Relaxed crystal structures

MgHfS3 (R-3), relaxed in r2SCAN:
{"group": "R-3", "cell": {"a": 6.408, "c": 17.563}, "sites": [["Mg", "6c", 0, 0, 0.351], ["Hf", "6c", 0, 0, 0.1573], ["S", "18f", 0.3179, 0.0129, 0.2498]]}

CdHfS3 (R-3), relaxed in r2SCAN:
{"group": "R-3", "cell": {"a": 6.53, "c": 17.896}, "sites": [["Cd", "6c", 0, 0, 0.3619], ["Hf", "6c", 0, 0, 0.159], ["S", "18f", 0.3211, 0.0252, 0.2479]]}

SrHfS3 (R-3), relaxed in r2SCAN:
{"group": "R-3", "cell": {"a": 6.774, "c": 19.165}, "sites": [["Sr", "6c", 0, 0, 0.3637], ["Hf", "6c", 0, 0, 0.1604], ["S", "18f", 0.3239, 0.0604, 0.2444]]}

BaHfS3 (R-3), relaxed in r2SCAN:
{"group": "R-3", "cell": {"a": 6.855, "c": 19.85}, "sites": [["Ba", "6c", 0, 0, 0.3722], ["Hf", "6c", 0, 0, 0.1629], ["S", "18f", 0.327, 0.0894, 0.2438]]}

HfSnS3 (R-3), relaxed in r2SCAN:
{"group": "R-3", "cell": {"a": 6.501, "c": 21.035}, "sites": [["Sn", "6c", 0, 0, 0.1255], ["Hf", "6c", 0, 0, 0.3361], ["S", "18f", 0.3654, 0.0041, 0.0694]]}

PbHfO3 (I4/m), relaxed in r2SCAN:
{"group": "I4/m", "cell": {"a": 13.128, "c": 3.951}, "sites": [["Pb", "8h", 0.177, 0.1471, 0.5], ["Hf", "8h", 0.4662, 0.1455, 0.5], ["O", "8h", 0.6018, 0.0237, 0.5], ["O", "8h", 0.3328, 0.2123, 0.5], ["O", "8h", 0.5553, 0.2615, 0.5]]}
